Relaxed structures: P63/mcm Sc5Si3(10-10) on Pm-3m NdCd(100)

2 cells of Sc5Si3(10-10) on 6 of NdCd(100), with [1-210] along [010]; the film is strained by −1.6% and −3.0% in the plane and +1.2% along its normal. The learned potential PET-MAD placed the film on the substrate, for up to three pairs of terminations. DFT then relaxed up to 6 Å on each side of the interface, with the rest of the substrate held and the rest of the film rigid, and the same atoms of each slab alone.

The interface (24 Cd, 24 Nd, 40 Sc and 24 Si atoms), relaxed in r2SCAN+rVV10:
112
Lattice="7.6454 0 0 0 11.4681 0 0 0 40.96" pbc="T T F"
Nd 3.822 3.816 6.697
Nd 7.645 3.816 6.697
Nd 3.822 7.639 6.697
Nd 7.645 7.639 6.697
Nd 3.822 11.461 6.697
Nd 7.645 11.461 6.697
Cd 1.912 1.907 8.534
Cd 5.735 1.907 8.534
Cd 1.912 5.729 8.534
Cd 5.735 5.729 8.534
Cd 1.912 9.552 8.534
Cd 5.735 9.552 8.534
Nd 3.821 0 10.617
Nd 7.644 0 10.617
Nd 3.821 3.823 10.617
Nd 7.644 3.823 10.617
Nd 3.821 7.646 10.617
Nd 7.644 7.646 10.617
Cd 1.911 1.911 12.622
Cd 5.734 1.911 12.622
Cd 1.911 5.734 12.622
Cd 5.734 5.734 12.622
Cd 1.911 9.557 12.622
Cd 5.734 9.557 12.622
Nd 0 0 14.533
Nd 3.823 0 14.533
Nd 0 3.823 14.533
Nd 3.823 3.823 14.533
Nd 0 7.645 14.533
Nd 3.823 7.645 14.533
Cd 1.908 9.613 16.428
Cd 5.809 1.786 16.459
Cd 1.801 2.049 16.475
Cd 5.865 5.661 16.464
Cd 5.805 9.77 16.607
Cd 1.667 5.517 16.654
Nd 3.811 7.576 18.278
Nd 7.64 7.727 18.261
Nd 3.764 0.104 18.403
Nd 3.838 3.862 18.372
Nd 0.496 0.113 18.772
Nd 7.212 3.552 18.767
Cd 5.854 9.681 19.778
Cd 1.498 5.683 19.916
Cd 5.75 5.962 20.424
Cd 2.182 9.24 20.448
Cd 5.772 1.064 20.576
Cd 2.028 2.657 20.567
Sc 2.999 0.301 22.067
Sc 4.902 3.381 22.071
Sc 3.065 6.17 22.179
Sc 4.867 8.91 22.225
Sc 0.156 7.553 22.43
Sc 0.22 4.692 22.623
Sc 0.025 10.418 22.57
Sc 0.12 1.819 22.773
Si 5.416 0.406 23.167
Si 2.486 3.226 23.159
Si 5.493 6.144 23.152
Si 2.417 8.989 23.156
Si 1.627 0.327 24.523
Si 6.274 3.296 24.531
Si 1.615 6.178 24.523
Si 6.304 8.938 24.532
Sc 3.951 1.82 25.003
Sc 3.932 4.699 24.96
Sc 3.948 7.556 25.022
Sc 3.977 10.411 24.972
Sc 6.842 0.377 25.599
Sc 1.067 3.259 25.599
Sc 6.853 6.134 25.597
Sc 1.059 8.985 25.602
Sc 1.953 0.383 27.273
Si 4.746 0.382 27.273
Si 3.163 3.267 27.272
Sc 5.957 3.254 27.272
Sc 1.953 6.117 27.273
Si 4.746 6.116 27.273
Si 3.163 9.001 27.272
Sc 5.957 8.988 27.272
Sc 6.843 0.387 28.945
Sc 1.068 3.25 28.945
Sc 6.843 6.121 28.945
Sc 1.068 8.984 28.945
Sc 3.956 1.821 29.557
Sc 3.956 4.689 29.566
Sc 3.956 7.555 29.557
Sc 3.956 10.423 29.566
Si 1.633 0.388 29.962
Si 6.278 3.253 29.962
Si 1.633 6.122 29.962
Si 6.278 8.987 29.962
Si 5.448 0.388 31.494
Si 2.462 3.25 31.494
Si 5.448 6.122 31.494
Si 2.462 8.984 31.494
Sc 0.132 1.82 31.863
Sc 0.13 4.688 31.856
Sc 0.132 7.554 31.863
Sc 0.13 10.422 31.856
Sc 3.003 0.385 32.427
Sc 4.906 3.254 32.426
Sc 3.003 6.119 32.427
Sc 4.906 8.988 32.426
Si 1.073 0.38 34.109
Si 6.833 3.254 34.108
Si 1.073 6.114 34.109
Si 6.833 8.988 34.108
Sc 6.058 0.391 34.185
Sc 1.85 3.262 34.183
Sc 6.058 6.125 34.185
Sc 1.85 8.996 34.183

The strained slab of P63/mcm Sc5Si3(10-10) alone (40 Sc and 24 Si atoms), relaxed in r2SCAN+rVV10:
64
Lattice="7.6454 0 0 0 11.4681 0 0 0 25.6" pbc="T T F"
Sc 2.918 0.382 6.79
Sc 4.997 3.248 6.79
Sc 2.919 6.116 6.79
Sc 4.998 8.982 6.79
Sc 0.13 1.812 7.334
Sc 0.138 4.679 7.337
Sc 0.133 7.546 7.335
Sc 0.139 10.413 7.34
Si 5.417 0.377 7.551
Si 2.498 3.241 7.552
Si 5.418 6.112 7.551
Si 2.498 8.976 7.551
Si 1.622 0.384 9.207
Si 6.294 3.248 9.207
Si 1.622 6.116 9.207
Si 6.293 8.981 9.207
Sc 3.956 4.68 9.549
Sc 3.956 10.414 9.548
Sc 3.961 1.813 9.558
Sc 3.96 7.547 9.558
Sc 6.828 0.378 10.197
Sc 1.088 3.244 10.196
Sc 6.827 6.112 10.197
Sc 1.088 8.978 10.197
Sc 1.956 0.374 11.879
Si 4.749 0.373 11.879
Sc 5.96 3.245 11.878
Si 3.166 3.258 11.878
Sc 1.956 6.108 11.879
Si 4.749 6.107 11.879
Si 3.166 8.992 11.878
Sc 5.96 8.979 11.878
Sc 6.846 0.378 13.551
Sc 1.071 3.241 13.551
Sc 6.846 6.112 13.551
Sc 1.071 8.975 13.551
Sc 3.959 1.812 14.163
Sc 3.959 4.68 14.172
Sc 3.959 7.546 14.163
Sc 3.959 10.414 14.172
Si 1.636 0.379 14.568
Si 6.281 3.244 14.568
Si 1.636 6.113 14.568
Si 6.281 8.978 14.568
Si 5.451 0.379 16.101
Si 2.465 3.241 16.1
Si 5.451 6.113 16.101
Si 2.465 8.975 16.1
Sc 0.135 1.81 16.469
Sc 0.133 4.679 16.462
Sc 0.135 7.545 16.469
Sc 0.133 10.413 16.462
Sc 3.006 0.376 17.034
Sc 4.909 3.245 17.032
Sc 3.006 6.11 17.034
Sc 4.909 8.979 17.032
Si 1.076 0.371 18.715
Si 6.836 3.245 18.714
Si 1.076 6.105 18.715
Si 6.836 8.979 18.714
Sc 6.061 0.382 18.791
Sc 1.853 3.253 18.789
Sc 6.061 6.116 18.791
Sc 1.853 8.987 18.789

The interface (24 Cd, 24 Nd, 40 Sc and 24 Si atoms), relaxed in r2SCAN+rVV10:
112
Lattice="7.6454 0 0 0 11.4681 0 0 0 43.2" pbc="T T F"
Cd 1.917 1.904 7.517
Cd 5.74 1.904 7.517
Cd 1.917 5.727 7.517
Cd 5.74 5.727 7.517
Cd 1.917 9.55 7.517
Cd 5.74 9.55 7.517
Nd 0.003 3.816 9.426
Nd 3.826 3.816 9.426
Nd 0.003 7.639 9.426
Nd 3.826 7.639 9.426
Nd 0.003 11.461 9.426
Nd 3.826 11.461 9.426
Cd 1.918 1.912 11.453
Cd 5.74 1.912 11.453
Cd 1.918 5.735 11.453
Cd 5.74 5.735 11.453
Cd 1.918 9.557 11.453
Cd 5.74 9.557 11.453
Nd 0 0 13.478
Nd 3.823 0 13.478
Nd 0 3.823 13.478
Nd 3.823 3.823 13.478
Nd 0 7.645 13.478
Nd 3.823 7.645 13.478
Cd 1.911 1.911 15.39
Cd 5.734 1.911 15.39
Cd 1.911 5.734 15.39
Cd 5.734 5.734 15.39
Cd 1.911 9.557 15.39
Cd 5.734 9.557 15.39
Nd 0.045 0.016 17.317
Nd 7.591 3.83 17.286
Nd 7.628 7.677 17.252
Nd 3.886 3.809 17.385
Nd 3.808 7.66 17.392
Nd 3.805 11.411 17.389
Cd 1.72 5.729 19.108
Cd 5.857 1.777 19.279
Cd 1.729 2.016 19.278
Cd 5.931 5.879 19.329
Cd 6.132 9.565 19.322
Cd 1.625 9.486 19.474
Nd 3.866 11.409 20.94
Nd 3.604 4.019 20.986
Nd 3.99 7.816 21.044
Nd 0.366 0.225 21.531
Nd 6.976 3.696 21.463
Nd 0.434 7.194 21.546
Si 2.858 6.344 23.386
Si 4.759 9.536 23.367
Sc 1.998 9.466 23.512
Si 2.849 0.829 23.552
Sc 5.613 0.969 23.601
Sc 1.787 3.565 23.62
Sc 5.625 6.31 23.571
Si 4.577 3.644 23.686
Sc 6.711 9.368 25.117
Sc 0.867 0.772 25.226
Sc 0.88 6.5 25.165
Sc 6.619 3.649 25.254
Sc 3.804 7.955 25.659
Sc 3.823 10.803 25.814
Sc 3.721 2.207 25.882
Sc 3.713 5.09 25.868
Si 6.091 6.517 26.229
Si 1.466 9.366 26.214
Si 6.086 0.805 26.26
Si 1.42 3.645 26.265
Si 2.257 0.736 27.718
Si 5.267 3.655 27.73
Si 2.265 6.581 27.68
Si 5.267 9.336 27.667
Sc 7.596 5.094 28.14
Sc 7.586 7.953 28.137
Sc 7.572 10.802 28.126
Sc 7.594 2.212 28.151
Sc 4.698 0.778 28.748
Sc 2.829 3.647 28.749
Sc 4.698 6.512 28.748
Sc 2.829 9.381 28.749
Sc 1.943 0.781 30.419
Si 6.794 0.794 30.419
Si 0.732 3.644 30.42
Sc 5.584 3.645 30.42
Sc 1.943 6.516 30.419
Si 6.794 6.528 30.419
Si 0.732 9.377 30.42
Sc 5.584 9.379 30.42
Sc 4.716 0.781 32.08
Sc 2.811 3.649 32.08
Sc 4.716 6.515 32.08
Sc 2.811 9.383 32.08
Sc 7.584 2.218 32.714
Sc 7.589 5.084 32.706
Sc 7.584 7.952 32.714
Sc 7.589 10.818 32.706
Si 2.267 0.785 33.093
Si 5.26 3.655 33.094
Si 2.267 6.519 33.093
Si 5.26 9.389 33.094
Si 6.111 0.777 34.729
Si 1.417 3.648 34.73
Si 6.111 6.511 34.729
Si 1.417 9.382 34.73
Sc 3.766 2.217 34.922
Sc 3.759 5.084 34.928
Sc 3.766 7.951 34.922
Sc 3.759 10.818 34.928
Sc 0.985 0.786 35.485
Sc 6.541 3.658 35.485
Sc 0.985 6.52 35.485
Sc 6.541 9.392 35.485

The strained slab of P63/mcm Sc5Si3(10-10) alone (40 Sc and 24 Si atoms), relaxed in r2SCAN+rVV10:
64
Lattice="7.6454 0 0 0 11.4681 0 0 0 25.6" pbc="T T F"
Sc 5.434 0.802 6.784
Sc 2.043 3.662 6.783
Sc 5.434 6.536 6.783
Sc 2.044 9.396 6.783
Si 2.8 0.799 6.895
Si 4.678 3.665 6.909
Si 2.799 6.523 6.896
Si 4.68 9.406 6.908
Sc 0.876 0.799 8.581
Sc 6.6 3.664 8.591
Sc 0.879 6.531 8.59
Sc 6.595 9.398 8.602
Sc 3.74 2.231 9.139
Sc 3.74 5.097 9.146
Sc 3.739 7.964 9.138
Sc 3.738 10.832 9.145
Si 6.082 0.798 9.465
Si 1.398 3.665 9.467
Si 6.082 6.535 9.465
Si 1.398 9.397 9.466
Si 2.245 0.798 11.027
Si 5.234 3.663 11.03
Si 2.246 6.532 11.029
Si 5.232 9.397 11.031
Sc 7.563 2.232 11.431
Sc 7.562 5.099 11.438
Sc 7.564 7.966 11.433
Sc 7.563 10.833 11.438
Sc 4.675 0.794 12.052
Sc 2.807 3.663 12.053
Sc 4.675 6.529 12.052
Sc 2.807 9.397 12.053
Sc 1.92 0.798 13.723
Si 6.771 0.811 13.724
Si 0.709 3.66 13.724
Sc 5.562 3.661 13.725
Sc 1.92 6.532 13.723
Si 6.771 6.545 13.724
Si 0.709 9.394 13.724
Sc 5.562 9.395 13.725
Sc 4.694 0.797 15.384
Sc 2.788 3.665 15.384
Sc 4.694 6.531 15.384
Sc 2.788 9.399 15.384
Sc 7.561 2.234 16.018
Sc 7.566 5.101 16.01
Sc 7.561 7.968 16.018
Sc 7.566 10.835 16.01
Si 2.244 0.802 16.397
Si 5.237 3.671 16.398
Si 2.244 6.536 16.397
Si 5.237 9.406 16.398
Si 6.088 0.794 18.033
Si 1.394 3.664 18.034
Si 6.088 6.528 18.033
Si 1.394 9.398 18.034
Sc 3.743 2.233 18.227
Sc 3.737 5.1 18.232
Sc 3.743 7.967 18.227
Sc 3.737 10.834 18.232
Sc 0.962 0.802 18.79
Sc 6.519 3.674 18.789
Sc 0.962 6.536 18.79
Sc 6.519 9.408 18.789

The interface (24 Cd, 24 Nd, 40 Sc and 24 Si atoms), relaxed in r2SCAN+rVV10:
112
Lattice="7.6454 0 0 0 11.4681 0 0 0 43.2" pbc="T T F"
Cd 1.917 1.904 7.343
Cd 5.74 1.904 7.343
Cd 1.917 5.727 7.343
Cd 5.74 5.727 7.343
Cd 1.917 9.55 7.343
Cd 5.74 9.55 7.343
Nd 0.003 3.816 9.253
Nd 3.826 3.816 9.253
Nd 0.003 7.639 9.253
Nd 3.826 7.639 9.253
Nd 0.003 11.461 9.253
Nd 3.826 11.461 9.253
Cd 1.918 1.912 11.28
Cd 5.74 1.912 11.28
Cd 1.918 5.735 11.28
Cd 5.74 5.735 11.28
Cd 1.918 9.557 11.28
Cd 5.74 9.557 11.28
Nd 0 0 13.305
Nd 3.823 0 13.305
Nd 0 3.823 13.305
Nd 3.823 3.823 13.305
Nd 0 7.645 13.305
Nd 3.823 7.645 13.305
Cd 1.911 1.911 15.216
Cd 5.734 1.911 15.216
Cd 1.911 5.734 15.216
Cd 5.734 5.734 15.216
Cd 1.911 9.557 15.216
Cd 5.734 9.557 15.216
Nd 7.633 3.752 17.147
Nd 3.818 3.854 17.118
Nd 3.817 7.612 17.119
Nd 7.633 7.716 17.147
Nd 3.837 11.466 17.148
Nd 0.024 0 17.22
Cd 1.865 5.732 19.001
Cd 5.895 5.733 18.978
Cd 2.042 1.928 19.088
Cd 5.54 1.949 19.108
Cd 2.04 9.538 19.091
Cd 5.545 9.517 19.106
Nd 7.346 0 20.843
Nd 0.086 3.78 20.976
Nd 3.961 4.034 21.024
Nd 3.964 7.433 21.023
Nd 0.092 7.677 20.978
Nd 3.441 0 21.426
Si 5.863 5.73 23.083
Si 2.665 2.768 23.353
Si 2.665 8.684 23.357
Si 5.782 11.463 23.436
Sc 0.432 1.411 23.911
Sc 0.432 10.044 23.902
Sc 0.458 4.307 24.066
Sc 0.456 7.15 24.074
Sc 5.241 2.802 24.216
Sc 5.24 8.654 24.219
Sc 3.399 5.73 24.337
Sc 3.319 11.461 24.591
Si 7.255 2.818 26.147
Sc 2.462 2.851 26.135
Sc 6.059 5.726 26.116
Sc 2.461 8.607 26.136
Si 7.256 8.647 26.148
Si 1.284 5.724 26.168
Si 1.19 11.456 26.19
Sc 6.039 11.461 26.154
Sc 5.174 2.854 27.792
Sc 3.332 5.728 27.824
Sc 5.174 8.6 27.792
Sc 3.299 11.462 27.846
Sc 0.415 1.431 28.447
Sc 0.425 4.295 28.41
Sc 0.427 7.161 28.402
Sc 0.412 10.024 28.456
Si 2.745 2.859 28.853
Si 5.75 5.733 28.857
Si 2.745 8.593 28.853
Si 5.75 11.467 28.857
Si 6.568 2.854 30.314
Si 1.929 5.731 30.311
Si 6.568 8.588 30.314
Si 1.929 11.465 30.311
Sc 4.245 1.429 30.743
Sc 4.248 4.295 30.738
Sc 4.245 7.163 30.743
Sc 4.248 10.029 30.738
Sc 1.353 2.861 31.337
Sc 7.144 5.726 31.338
Sc 1.353 8.595 31.337
Sc 7.144 11.46 31.338
Si 3.4 2.863 33.015
Sc 6.252 2.856 33.017
Sc 2.242 5.729 33.017
Si 5.092 5.726 33.013
Si 3.4 8.597 33.015
Sc 6.252 8.59 33.017
Sc 2.242 11.463 33.017
Si 5.092 11.46 33.013
Sc 1.34 2.859 34.831
Sc 7.157 5.726 34.827
Sc 1.34 8.593 34.831
Sc 7.157 11.46 34.827
Sc 4.249 1.425 35.235
Sc 4.249 4.296 35.239
Sc 4.249 7.159 35.235
Sc 4.249 10.03 35.239
Si 6.464 2.861 35.71
Si 2.032 5.73 35.711
Si 6.464 8.595 35.71
Si 2.032 11.464 35.711

The strained slab of P63/mcm Sc5Si3(10-10) alone (40 Sc and 24 Si atoms), relaxed in r2SCAN+rVV10:
64
Lattice="7.6454 0 0 0 11.4681 0 0 0 25.6" pbc="T T F"
Si 2.639 2.846 6.672
Si 5.858 5.72 6.673
Si 2.639 8.582 6.672
Si 5.858 11.453 6.673
Sc 0.42 1.423 7.149
Sc 0.431 4.291 7.135
Sc 0.421 7.157 7.15
Sc 0.432 10.025 7.138
Sc 5.174 2.863 7.55
Sc 5.174 8.597 7.549
Sc 3.323 5.729 7.551
Sc 3.323 11.464 7.551
Sc 2.449 2.857 9.351
Si 7.243 2.865 9.36
Si 1.254 5.718 9.36
Sc 6.048 5.724 9.352
Sc 2.449 8.591 9.351
Si 7.243 8.598 9.36
Si 1.254 11.454 9.36
Sc 6.048 11.458 9.352
Sc 5.189 2.857 11.027
Sc 3.308 5.724 11.026
Sc 5.189 8.591 11.027
Sc 3.308 11.458 11.026
Sc 0.427 1.424 11.616
Sc 0.424 4.291 11.625
Sc 0.427 7.158 11.615
Sc 0.424 10.025 11.624
Si 2.746 2.856 12.07
Si 5.751 5.73 12.074
Si 2.746 8.59 12.07
Si 5.751 11.464 12.074
Si 6.569 2.852 13.532
Si 1.929 5.728 13.528
Si 6.569 8.586 13.532
Si 1.929 11.462 13.528
Sc 4.246 1.426 13.961
Sc 4.249 4.292 13.955
Sc 4.246 7.16 13.961
Sc 4.249 10.026 13.955
Sc 1.354 2.858 14.555
Sc 7.144 5.723 14.556
Sc 1.354 8.592 14.555
Sc 7.144 11.457 14.556
Si 3.401 2.861 16.232
Sc 6.252 2.853 16.234
Sc 2.243 5.727 16.234
Si 5.093 5.723 16.23
Si 3.401 8.595 16.232
Sc 6.252 8.587 16.234
Sc 2.243 11.461 16.234
Si 5.093 11.457 16.23
Sc 1.34 2.856 18.049
Sc 7.158 5.723 18.045
Sc 1.34 8.59 18.049
Sc 7.158 11.457 18.045
Sc 4.249 1.422 18.452
Sc 4.25 4.293 18.457
Sc 4.249 7.156 18.452
Sc 4.25 10.027 18.457
Si 6.465 2.858 18.927
Si 2.033 5.727 18.928
Si 6.465 8.592 18.927
Si 2.033 11.461 18.928
